Relaxed point defects in MgZnCd2Se4 (I-4)

Each is one defect in a periodic cell, named by the atoms that it adds and removes. Nearby atoms may have rearranged, and its site needn't be the most stable one. Unless it was free, the lattice is the bulk crystal's, which may come from another functional.

Cd in place of one Se atom (Cd13Mg6Se23Zn6, charge +4), relaxed in r2SCAN:
48
Lattice="2.9868 -8.9603 -5.9484 2.9868 8.9603 -5.9484 8.9603 -2.9868 5.9484" pbc="T T T"
Zn 5.734 -3.132 -9.111
Se 4.475 1.707 -7.501
Se 4.542 -4.315 -7.405
Se 7.466 -1.605 -7.445
Cd 5.511 -0.289 -6.29
Cd 9.005 0.017 -6.106
Cd 5.948 -6.042 -5.964
Mg 2.98 3.027 -5.882
Mg 8.911 -3.148 -5.821
Se 4.275 -7.417 -4.479
Se 4.369 4.625 -4.463
Se 13.489 -4.49 -4.432
Se 4.279 -1.426 -4.379
Se 10.318 -1.431 -4.367
Se 7.49 -4.595 -4.348
Cd 5.948 -8.955 -3.299
Zn 9.158 -5.805 -3.106
Zn 3.029 -5.984 -2.994
Cd 5.885 -2.967 -3.004
Zn 2.901 0.053 -2.966
Zn 8.899 6.008 -2.946
Cd 11.996 -3.101 -2.817
Cd 5.601 3.335 -2.61
Zn 9.278 -0.376 -2.454
Se 10.399 -10.611 -1.54
Se 7.554 -7.412 -1.544
Se 4.38 -4.593 -1.522
Se 1.529 -1.35 -1.53
Se 7.439 -1.443 -1.462
Se 4.435 1.327 -1.525
Se 10.417 1.423 -1.466
Se 7.511 4.628 -1.462
Se 10.317 -4.546 -1.414
Mg 6.441 -5.419 -0.456
Mg 11.9 -5.976 0.029
Cd 3.012 -2.896 -0.044
Mg 5.996 0.051 0.037
Cd 8.894 2.954 0.048
Mg 11.915 5.938 -0.036
Cd 9.237 -8.968 0.051
Cd 8.905 -2.924 0.214
Se 4.646 -1.551 1.49
Se 10.608 -7.477 1.607
Se 7.3 -4.459 1.647
Se 10.571 -1.46 1.569
Se 7.362 1.514 1.601
Cd 8.989 -5.967 3.009
Cd 8.984 0.011 3.08

Cd in place of one Se atom (Cd13Mg6Se23Zn6, charge -2), relaxed in r2SCAN:
48
Lattice="2.9868 -8.9603 -5.9484 2.9868 8.9603 -5.9484 8.9603 -2.9868 5.9484" pbc="T T T"
Zn 6.083 -2.987 -8.924
Cd 8.83 -0.015 -8.89
Se 4.45 1.689 -7.583
Se 4.514 -4.359 -7.526
Se 7.271 -1.491 -7.378
Mg 8.952 -3.026 -6.191
Cd 5.96 -5.974 -5.992
Cd 11.82 -0.004 -6.028
Cd 5.882 5.864 -5.876
Cd 6.044 0.619 -5.67
Mg 3.204 2.941 -5.716
Cd 8.733 0.947 -4.724
Se 10.224 -1.518 -4.578
Se 4.306 -7.391 -4.475
Se 7.596 -4.483 -4.534
Se 4.352 -1.415 -4.523
Se 13.612 -4.461 -4.375
Se 4.56 4.402 -4.157
Zn 9.06 -5.95 -3.21
Cd 6.413 2.014 -3.174
Zn 2.902 -5.923 -3.064
Cd 5.974 -2.904 -3.091
Cd 11.876 -2.903 -3.05
Cd 11.798 2.853 -3
Zn 8.885 5.913 -2.97
Zn 2.987 -0.178 -2.911
Zn 8.474 0.605 -2.16
Se 7.629 -7.317 -1.828
Se 7.452 4.426 -1.684
Se 10.373 -10.589 -1.579
Se 10.412 -4.604 -1.613
Se 4.394 -4.535 -1.645
Se 1.452 -1.504 -1.525
Se 4.346 1.257 -1.461
Se 7.469 -1.513 -1.359
Se 10.588 1.366 -1.18
Mg 6.113 -5.888 -0.34
Mg 11.951 -5.955 -0.061
Cd 9.029 3.17 -0.016
Cd 9.033 -3.074 0.073
Mg 5.887 -0.074 0.06
Se 10.494 -7.488 1.406
Se 7.447 1.512 1.388
Se 7.302 -4.471 1.493
Se 4.503 -1.574 1.573
Se 10.634 -1.622 1.587
Cd 8.974 -0.031 2.933
Mg 8.942 -2.988 5.895

Cd in place of one Se atom (Cd13Mg6Se23Zn6, charge +3, atomic moments summing to 0.5 μB), relaxed in r2SCAN:
48
Lattice="2.9868 -8.9603 -5.9484 2.9868 8.9603 -5.9484 8.9603 -2.9868 5.9484" pbc="T T T"
Zn 5.861 -3.016 -8.975
Se 7.483 -1.635 -7.473
Se 4.468 1.696 -7.518
Se 4.547 -4.341 -7.434
Cd 5.683 -0.142 -6.184
Cd 5.937 -6.026 -5.936
Mg 8.96 -3.104 -5.895
Mg 2.977 3.016 -5.893
Cd 8.602 0.343 -5.721
Se 4.35 4.62 -4.46
Se 4.315 -7.451 -4.441
Se 7.55 -4.578 -4.399
Se 13.521 -4.51 -4.426
Se 4.337 -1.421 -4.411
Se 10.322 -1.413 -4.441
Cd 5.973 -8.997 -3.164
Zn 3.008 -5.988 -3.019
Zn 9.026 -5.912 -3.008
Cd 5.947 -2.981 -3.033
Zn 2.935 0.024 -2.994
Zn 8.928 5.995 -2.976
Cd 11.97 -3.074 -2.887
Cd 5.611 3.306 -2.642
Zn 9.29 -0.35 -2.53
Se 4.38 -4.566 -1.574
Se 10.408 -10.615 -1.543
Se 7.497 -7.441 -1.508
Se 10.346 -4.576 -1.463
Se 1.538 -1.353 -1.542
Se 7.469 -1.422 -1.492
Se 4.42 1.329 -1.52
Se 10.422 1.425 -1.479
Se 7.542 4.589 -1.501
Mg 6.242 -5.583 -0.31
Cd 9.152 -8.964 0.006
Mg 11.942 -5.963 -0.001
Cd 3.007 -2.914 -0.039
Mg 6 0.038 0.022
Mg 11.93 5.942 -0.026
Cd 8.933 -2.968 0.128
Cd 8.903 2.946 0.078
Se 10.612 -7.488 1.544
Se 4.646 -1.555 1.484
Se 10.571 -1.497 1.544
Se 7.331 -4.464 1.61
Se 7.336 1.51 1.604
Cd 9.014 -5.985 2.985
Cd 8.985 -0.001 3.045

Cd in place of one Se atom (Cd13Mg6Se23Zn6, charge -1, atomic moments summing to 0.4 μB), relaxed in r2SCAN:
48
Lattice="2.9868 -8.9603 -5.9484 2.9868 8.9603 -5.9484 8.9603 -2.9868 5.9484" pbc="T T T"
Zn 6.125 -3.165 -9.007
Cd 8.892 -0.027 -8.961
Se 7.365 -1.653 -7.559
Se 4.433 1.691 -7.645
Se 4.53 -4.379 -7.546
Cd 6.017 0.238 -6.096
Cd 5.985 -5.956 -5.993
Mg 8.963 -2.901 -6.017
Cd 11.857 -0.014 -6.004
Cd 5.916 5.833 -5.9
Mg 3.144 2.884 -5.784
Cd 8.191 0.991 -4.704
Se 4.364 -1.383 -4.551
Se 4.343 -7.397 -4.486
Se 7.605 -4.477 -4.501
Se 10.109 -1.231 -4.447
Se 13.648 -4.476 -4.318
Se 4.648 4.228 -4.239
Zn 9.023 -5.959 -3.138
Zn 2.94 -5.917 -3.098
Cd 5.982 -2.877 -3.106
Cd 11.805 -2.864 -3.114
Cd 11.889 2.892 -2.999
Zn 8.931 5.913 -2.977
Zn 2.994 -0.124 -2.947
Cd 6.515 2.381 -2.786
Zn 8.485 0.595 -2.148
Se 7.595 -7.353 -1.752
Se 4.412 -4.526 -1.687
Se 10.407 -4.577 -1.624
Se 10.383 -10.608 -1.545
Se 1.511 -1.484 -1.515
Se 4.386 1.284 -1.483
Se 7.529 4.59 -1.478
Se 7.476 -1.49 -1.369
Se 10.579 1.395 -1.233
Mg 6.052 -5.911 -0.336
Mg 11.968 -5.936 -0.101
Cd 8.985 -3.109 0.081
Mg 5.89 -0.08 0.062
Cd 9.065 3.13 0.086
Se 10.535 -7.472 1.387
Se 7.407 1.511 1.428
Se 7.275 -4.54 1.505
Se 4.54 -1.621 1.545
Se 10.587 -1.625 1.573
Cd 8.946 -0.041 2.954
Mg 8.962 -3.014 5.917

Zn in place of one Se atom (Cd12Mg6Se23Zn7, charge +4), relaxed in r2SCAN:
48
Lattice="2.9868 -8.9603 -5.9484 2.9868 8.9603 -5.9484 8.9603 -2.9868 5.9484" pbc="T T T"
Zn 6.004 -2.936 -9.026
Se 7.513 -1.647 -7.555
Se 4.479 1.706 -7.564
Se 4.628 -4.329 -7.53
Cd 5.656 -0.275 -6.515
Mg 3.011 3.031 -5.964
Mg 8.993 -2.935 -5.931
Cd 5.84 -5.856 -5.812
Se 4.373 -7.472 -4.452
Se 7.719 -4.606 -4.491
Se 10.327 -1.341 -4.487
Se 4.376 4.613 -4.539
Se 13.579 -4.472 -4.431
Se 4.411 -1.394 -4.449
Zn 3.021 -6.009 -3.07
Cd 5.99 -3.288 -3.108
Cd 11.93 -2.932 -3.093
Cd 6.026 -8.926 -3.015
Zn 2.759 0.078 -3.013
Zn 9.033 -6.001 -2.928
Zn 5.705 -0.312 -2.77
Zn 9.365 -0.297 -2.625
Cd 5.654 3.487 -2.648
Se 4.383 -4.617 -1.551
Se 10.437 -4.518 -1.552
Se 1.546 -1.37 -1.562
Se 7.458 -1.373 -1.568
Se 4.495 1.359 -1.577
Se 10.419 -10.562 -1.519
Se 7.574 -7.375 -1.543
Se 10.435 1.455 -1.499
Se 7.583 4.668 -1.478
Mg 6.275 -5.665 -0.316
Mg 11.911 -6.057 -0.16
Cd 9.074 -8.906 0.003
Cd 3.058 -2.888 -0.04
Cd 8.981 3.03 0.054
Cd 9.078 -3.195 0.229
Mg 6.063 0.076 0.204
Se 10.661 -7.468 1.506
Se 4.633 -1.513 1.511
Se 10.542 -1.445 1.47
Se 7.288 -4.465 1.612
Se 7.451 1.592 1.596
Cd 9.022 -6.003 2.936
Zn 5.965 -2.891 2.99
Cd 8.972 0.007 3.056
Mg 8.959 -2.994 5.898

Zn in place of one Se atom (Cd12Mg6Se23Zn7, charge -2), relaxed in r2SCAN:
48
Lattice="2.9868 -8.9603 -5.9484 2.9868 8.9603 -5.9484 8.9603 -2.9868 5.9484" pbc="T T T"
Mg 5.973 0.025 -11.851
Zn 5.944 -3.021 -8.978
Cd 8.955 -0.001 -8.885
Zn 5.952 2.943 -8.794
Se 7.396 -1.69 -7.566
Se 4.466 -4.334 -7.477
Se 4.578 1.474 -7.389
Cd 5.962 -5.995 -5.992
Cd 11.947 -0.049 -5.992
Mg 3.048 2.944 -5.976
Mg 8.895 -2.928 -5.909
Cd 5.996 5.943 -5.914
Cd 6.011 -0.255 -5.739
Mg 8.924 2.773 -5.48
Se 13.544 -4.557 -4.466
Se 4.309 4.539 -4.457
Se 4.349 -7.391 -4.387
Se 7.501 -4.501 -4.408
Se 10.495 -1.61 -4.425
Se 4.144 -1.646 -4.337
Zn 7.382 1.034 -4.159
Zn 9.69 0.612 -3.768
Cd 6.309 3.127 -3.309
Zn 8.874 -5.983 -2.994
Zn 2.994 0.038 -2.961
Cd 12.016 -3.092 -2.88
Cd 5.886 -3.013 -2.822
Se 7.478 -1.204 -1.736
Se 10.504 -10.523 -1.556
Se 4.441 1.495 -1.633
Se 7.467 -7.327 -1.46
Se 10.312 -4.622 -1.506
Se 1.577 -1.319 -1.451
Se 10.484 1.391 -1.493
Se 7.519 4.76 -1.467
Se 4.481 -4.764 -1.33
Cd 8.831 -2.818 -0.153
Mg 5.928 0.036 -0.142
Cd 8.912 3.008 -0.09
Mg 11.789 -6.07 0.02
Se 7.393 -4.331 1.537
Se 10.557 -1.551 1.459
Se 4.627 -1.483 1.504
Se 7.289 1.562 1.471
Se 10.498 -7.584 1.622
Cd 8.986 0.052 2.868
Cd 8.975 -5.872 3.042
Zn 5.997 -2.92 3.003

One interstitial Zn atom (Cd32Mg16Se64Zn17, charge +2), relaxed in r2SCAN:
129
Lattice="0 -11.947 -11.8967 -11.947 0 -11.8967 11.947 0 -11.8967" pbc="T T T"
Se -1.46 -10.343 -31.278
Mg 2.974 -8.982 -29.744
Se -4.348 -10.514 -28.235
Se 1.615 -10.513 -28.228
Se -1.62 -7.432 -28.229
Zn 2.984 -11.946 -26.774
Cd 0.003 -8.967 -26.792
Zn 2.977 -5.976 -26.756
Cd 5.992 -8.99 -26.747
Se -7.493 -10.585 -25.355
Se -4.424 -7.365 -25.372
Se -1.51 -4.632 -25.358
Se -1.529 -10.586 -25.34
Se 4.434 -10.59 -25.324
Se 1.539 -7.357 -25.335
Cd -2.987 -8.977 -23.851
Mg 5.98 -11.932 -23.802
Cd 2.999 -8.957 -23.808
Mg 0.035 -5.977 -23.813
Se -10.584 -10.405 -22.265
Se -4.584 -10.425 -22.301
Se 1.375 -10.412 -22.289
Se 7.339 -10.392 -22.29
Se -1.332 -7.563 -22.327
Se -7.335 -7.478 -22.257
Se 4.61 -7.518 -22.282
Se -4.619 -4.474 -22.259
Se 1.373 -4.432 -22.285
Se -1.366 -1.545 -22.264
Cd 8.955 -11.918 -20.859
Cd -2.746 -5.951 -20.866
Cd 2.978 -11.924 -20.826
Zn -5.995 -9.13 -20.844
Zn 0.028 -8.983 -20.829
Zn 5.972 -8.955 -20.827
Zn 11.898 -8.968 -20.833
Zn -5.976 -5.976 -20.822
Cd 3 -5.973 -20.846
Zn 0.043 -2.984 -20.831
Se -7.444 -10.36 -19.368
Se -1.463 -10.318 -19.391
Se 4.522 -10.324 -19.385
Se 1.452 -7.592 -19.397
Se 7.426 -7.597 -19.385
Se -4.569 -7.511 -19.442
Se -7.385 -4.441 -19.443
Se 4.518 -4.352 -19.385
Se -4.51 -1.592 -19.372
Se 1.455 -1.609 -19.38
Se -10.548 -7.628 -19.346
Se -1.406 -4.322 -19.346
Cd 5.963 -11.922 -17.86
Mg 2.981 -8.958 -17.866
Mg 8.956 -8.963 -17.861
Cd 0.036 -5.989 -17.852
Cd 5.972 -5.975 -17.885
Cd 11.905 -5.961 -17.851
Mg 2.989 -2.987 -17.86
Cd -0.001 -0.001 -17.862
Cd 5.981 -0.029 -17.856
Mg -2.962 -8.969 -17.836
Mg -2.979 -2.964 -17.849
Cd -5.974 -5.974 -17.615
Se -4.361 -10.493 -16.351
Se -7.589 -1.457 -16.353
Se 1.613 -10.502 -16.346
Se -7.617 -7.468 -16.29
Se -1.633 -7.401 -16.345
Se 4.349 -7.416 -16.35
Se -10.319 -4.55 -16.344
Se -4.333 -4.48 -16.291
Se 1.615 -4.519 -16.334
Se 7.595 -4.534 -16.349
Se -1.618 -1.436 -16.332
Se 4.345 -1.437 -16.335
Zn -2.978 -11.943 -14.906
Cd -0.023 -8.973 -14.92
Cd 5.971 -8.963 -14.942
Zn -2.981 -5.973 -14.86
Zn 2.984 -5.974 -14.918
Zn 8.961 -5.974 -14.918
Cd -0.005 -2.982 -14.898
Cd 5.975 -2.987 -14.939
Zn -2.986 -0.003 -14.878
Cd -5.994 -2.959 -14.85
Se 1.506 -7.317 -13.464
Se 4.419 -4.584 -13.474
Se 7.491 -1.365 -13.454
Se -1.538 -10.585 -13.443
Se -4.437 -7.339 -13.437
Se -7.514 -4.61 -13.438
Se -1.543 -4.592 -13.441
Se -10.412 -1.364 -13.444
Se -4.436 -1.359 -13.427
Se 1.524 -1.361 -13.444
Cd 2.841 -9.07 -12.067
Mg 5.969 -5.977 -12.057
Cd 9.101 -2.883 -12.062
Cd 2.98 -2.971 -11.954
Cd -2.985 -8.962 -11.929
Mg -5.975 -5.974 -11.905
Mg -0.039 -5.972 -11.919
Cd -8.967 -2.988 -11.929
Cd -3 -2.993 -11.912
Mg -5.983 -0.018 -11.906
Mg -0.002 0 -11.906
Se -1.377 -7.518 -10.39
Se -4.613 -4.43 -10.386
Se 1.325 -4.386 -10.43
Se -7.343 -1.558 -10.394
Se -1.379 -1.537 -10.392
Se 4.578 -1.525 -10.404
Cd 2.738 -6.003 -8.972
Cd -8.96 -0.035 -8.963
Cd -3.002 -5.976 -8.95
Zn -5.975 -2.993 -8.93
Zn -0.033 -2.966 -8.931
Zn 5.985 -2.825 -8.949
Cd -2.982 -0.024 -8.93
Se -1.457 -4.357 -7.498
Se -4.525 -1.624 -7.488
Se 1.458 -1.631 -7.494
Mg -2.985 -2.99 -5.968
Cd -0.003 -0.001 -5.977
Mg 2.956 -2.98 -5.939
Se -1.616 -1.448 -4.447
Cd 0.019 -2.978 -3.021
Zn 2.977 -0.007 -3.013
Mg -0.001 -0.002 -0.017

One Zn vacancy (Cd32Mg16Se64Zn15, charge -2), relaxed in r2SCAN:
127
Lattice="0 -11.947 -11.8967 -11.947 0 -11.8967 11.947 0 -11.8967" pbc="T T T"
Cd -2.925 -11.86 -32.637
Se -1.396 -10.254 -31.325
Cd -0.091 -11.881 -29.82
Mg -2.937 -9.028 -29.787
Se -4.358 -10.504 -28.208
Se 1.62 -10.514 -28.243
Se -1.618 -7.414 -28.241
Zn 2.971 -11.932 -26.78
Cd 0.002 -8.964 -26.829
Zn -2.969 -5.994 -26.781
Se -7.508 -10.577 -25.322
Se -1.529 -10.576 -25.324
Se 4.439 -10.584 -25.318
Se -4.438 -7.34 -25.318
Se 1.53 -7.349 -25.325
Se -1.539 -4.607 -25.319
Mg 5.992 -11.932 -23.779
Cd -2.994 -8.971 -23.806
Cd 2.994 -8.954 -23.805
Mg -5.992 -5.991 -23.78
Mg 0.004 -5.972 -23.796
Cd -2.967 -2.968 -23.782
Mg -11.884 -11.898 -23.743
Cd -9.038 -9.054 -23.729
Se -4.608 -10.41 -22.267
Se 1.371 -10.406 -22.27
Se 7.359 -10.399 -22.28
Se -7.359 -7.525 -22.282
Se -1.371 -7.519 -22.272
Se 4.608 -7.515 -22.267
Se -4.608 -4.433 -22.277
Se 1.366 -4.429 -22.269
Se -1.372 -1.523 -22.262
Se -10.671 -10.338 -22.209
Cd -9.056 -11.884 -20.925
Zn -6.014 -8.962 -20.822
Zn 0 -8.961 -20.818
Zn 6.013 -8.962 -20.821
Cd -2.997 -5.973 -20.823
Cd 2.992 -5.965 -20.832
Zn -5.974 -2.988 -20.813
Zn 0.003 -2.953 -20.817
Cd -9.02 -6.064 -20.74
Se -7.45 -10.336 -19.383
Se -1.452 -10.333 -19.37
Se 4.528 -10.326 -19.372
Se -10.55 -7.675 -19.436
Se -4.529 -7.598 -19.373
Se 1.451 -7.59 -19.37
Se 7.45 -7.591 -19.38
Se -7.429 -4.358 -19.385
Se -1.454 -4.355 -19.375
Se 4.523 -4.355 -19.363
Se -4.519 -1.618 -19.385
Se 1.445 -1.603 -19.364
Cd -5.996 -11.931 -17.876
Mg -9.011 -8.9 -17.896
Cd -11.855 -6.053 -17.928
Cd -5.993 -5.972 -17.857
Cd 5.997 -5.996 -17.873
Mg 2.971 -2.97 -17.857
Cd -5.955 -0.006 -17.856
Mg -2.992 -8.959 -17.839
Mg 2.99 -8.965 -17.837
Cd -0.008 -5.969 -17.845
Mg -8.957 -3.002 -17.844
Mg -2.992 -2.975 -17.845
Se -4.357 -10.511 -16.326
Se 1.612 -10.499 -16.315
Se -7.592 -7.421 -16.316
Se -1.615 -7.425 -16.315
Se 4.356 -7.414 -16.323
Se -10.331 -4.531 -16.319
Se -4.36 -4.531 -16.328
Se 1.623 -4.53 -16.323
Se 7.595 -4.535 -16.321
Se -1.617 -1.451 -16.314
Se -7.59 -1.445 -16.326
Se 4.353 -1.443 -16.321
Zn -2.971 -11.932 -14.855
Cd -5.974 -8.958 -14.883
Cd 5.971 -8.967 -14.878
Zn -8.959 -5.97 -14.873
Zn -2.992 -5.975 -14.864
Zn 2.969 -5.992 -14.855
Cd -5.973 -2.988 -14.879
Cd -0.006 -2.989 -14.879
Cd 5.974 -2.989 -14.882
Zn -8.957 -0.002 -14.863
Zn -2.988 -0.007 -14.871
Cd -0.002 -8.963 -14.825
Se -1.546 -10.582 -13.4
Se -4.445 -7.346 -13.428
Se 1.542 -7.342 -13.4
Se -7.508 -4.603 -13.416
Se -1.535 -4.605 -13.426
Se 4.436 -4.608 -13.425
Se -10.415 -1.374 -13.428
Se -4.44 -1.375 -13.413
Se 1.539 -1.371 -13.42
Se 7.51 -1.369 -13.425
Mg -5.959 -5.968 -11.892
Cd -8.955 -2.971 -11.898
Cd -2.994 -3.009 -11.896
Cd 2.967 -3.011 -11.884
Mg -5.99 -0.007 -11.892
Mg -0.004 -0.006 -11.898
Cd -2.916 -8.868 -11.835
Mg -0.066 -6.028 -11.843
Se 1.371 -4.456 -10.365
Se -4.601 -4.44 -10.354
Se -1.367 -1.55 -10.372
Se -7.346 -1.541 -10.357
Se 4.607 -1.544 -10.38
Se -1.279 -7.591 -10.313
Cd -2.891 -6.045 -9.025
Zn -5.974 -2.989 -8.927
Zn -0.003 -3.028 -8.92
Cd -2.991 -0.012 -8.938
Cd 2.996 -0.005 -8.925
Se -1.445 -4.378 -7.467
Se -4.521 -1.624 -7.469
Se 1.452 -1.623 -7.477
Mg -2.97 -3.009 -5.96
Cd 0.007 -0.009 -5.949
Se -1.624 -1.448 -4.426
Cd 0.007 -2.993 -2.987

One Cd vacancy (Cd31Mg16Se64Zn16, charge -2), relaxed in r2SCAN:
127
Lattice="0 -11.947 -11.8967 -11.947 0 -11.8967 11.947 0 -11.8967" pbc="T T T"
Cd -2.965 -11.927 -32.69
Zn 0 -8.96 -32.67
Se -1.442 -10.33 -31.232
Cd -5.955 -11.928 -29.729
Mg 2.922 -9.018 -29.655
Cd 0.089 -11.863 -29.632
Mg -2.921 -8.902 -29.65
Cd -0.086 -6.062 -29.63
Se -4.34 -10.514 -28.2
Se 1.529 -10.388 -28.085
Se -1.529 -7.53 -28.08
Zn 2.939 -11.87 -26.854
Cd -5.93 -8.953 -26.769
Cd 5.932 -8.963 -26.775
Zn -2.933 -6.043 -26.847
Cd 0.006 -3.02 -26.78
Zn -2.917 -11.905 -26.675
Zn 2.914 -6.012 -26.688
Se 1.432 -7.419 -25.457
Se -1.431 -10.501 -25.449
Se -7.504 -10.573 -25.316
Se 4.43 -10.581 -25.315
Se -4.425 -7.337 -25.311
Se -1.542 -4.613 -25.331
Mg -0.059 -11.886 -23.875
Cd -2.9 -9.048 -23.912
Cd 2.901 -8.873 -23.919
Mg 0.061 -6.037 -23.879
Mg -5.966 -11.945 -23.778
Mg 5.963 -11.932 -23.802
Cd -8.954 -8.966 -23.785
Cd 8.954 -8.952 -23.787
Mg -5.96 -5.985 -23.8
Mg 5.964 -5.976 -23.781
Cd -2.969 -3 -23.818
Cd 2.985 -3.002 -23.793
Mg 0.003 0 -23.779
Se -10.579 -10.403 -22.254
Se -4.594 -10.383 -22.284
Se 1.37 -10.395 -22.304
Se 7.345 -10.409 -22.261
Se -7.342 -7.509 -22.261
Se -1.368 -7.523 -22.303
Se 4.594 -7.54 -22.288
Se -4.604 -4.427 -22.272
Se 1.351 -4.44 -22.281
Se -1.374 -1.541 -22.263
Cd -2.987 -11.943 -20.86
Cd 2.97 -11.924 -20.863
Zn 0.001 -8.96 -20.86
Cd -2.966 -5.992 -20.861
Cd 2.989 -5.979 -20.863
Zn -5.97 -8.97 -20.817
Zn 5.972 -8.95 -20.818
Cd -8.979 -5.99 -20.796
Cd 8.967 -5.973 -20.791
Zn 0.011 -2.986 -20.817
Zn 5.974 -2.987 -20.817
Cd 2.983 -0.002 -20.793
Se -7.434 -10.311 -19.356
Se -1.452 -10.327 -19.383
Se 4.522 -10.334 -19.375
Se -4.519 -7.583 -19.376
Se 1.453 -7.592 -19.383
Se 7.436 -7.611 -19.355
Se -7.422 -4.352 -19.369
Se -1.456 -4.358 -19.377
Se 4.518 -4.366 -19.379
Se -4.523 -1.618 -19.368
Se 1.43 -1.608 -19.353
Se -10.502 -7.588 -19.339
Mg -2.99 -8.962 -17.853
Mg 2.992 -8.955 -17.851
Cd 0.009 -5.969 -17.863
Cd 5.99 -5.973 -17.855
Mg 2.988 -2.978 -17.852
Cd 5.959 -0.001 -17.857
Cd -5.988 -5.988 -17.834
Mg -8.97 -2.992 -17.835
Mg -2.974 -2.975 -17.832
Se -4.36 -10.498 -16.323
Se 1.617 -10.501 -16.325
Se -7.607 -7.403 -16.31
Se -1.615 -7.417 -16.325
Se 4.362 -7.421 -16.32
Se -10.324 -4.532 -16.33
Se -4.352 -4.529 -16.32
Se 1.616 -4.525 -16.321
Se 7.593 -4.524 -16.325
Se -7.593 -1.441 -16.319
Se -1.625 -1.434 -16.325
Se 4.359 -1.449 -16.325
Cd 0.001 -8.959 -14.878
Zn -2.986 -5.972 -14.864
Zn 2.99 -5.972 -14.873
Cd -5.974 -2.987 -14.861
Cd 5.976 -2.987 -14.897
Cd -0.004 -2.945 -14.883
Zn -8.959 0 -14.863
Se -1.536 -10.574 -13.417
Se -4.442 -7.345 -13.422
Se 1.536 -7.344 -13.416
Se -7.503 -4.6 -13.415
Se -1.53 -4.601 -13.42
Se 4.44 -4.607 -13.422
Se -10.415 -1.37 -13.418
Se -4.446 -1.375 -13.411
Se 1.547 -1.353 -13.436
Se 7.51 -1.365 -13.422
Mg -0.003 -5.969 -11.882
Cd -2.986 -2.976 -11.895
Cd 2.972 -2.969 -11.925
Se -1.367 -7.516 -10.359
Se -4.596 -4.438 -10.362
Se 1.377 -4.429 -10.368
Se -7.352 -1.539 -10.363
Se -1.352 -1.535 -10.384
Se 4.607 -1.543 -10.377
Zn -0.008 -2.988 -8.919
Zn 5.974 -2.985 -8.922
Se -1.427 -4.366 -7.456
Se -4.517 -1.61 -7.482
Se 1.458 -1.612 -7.483
Mg -2.984 -2.996 -5.956
Cd -0.005 -0.002 -5.968
Se -1.614 -1.445 -4.426
Zn -2.989 0 -2.978
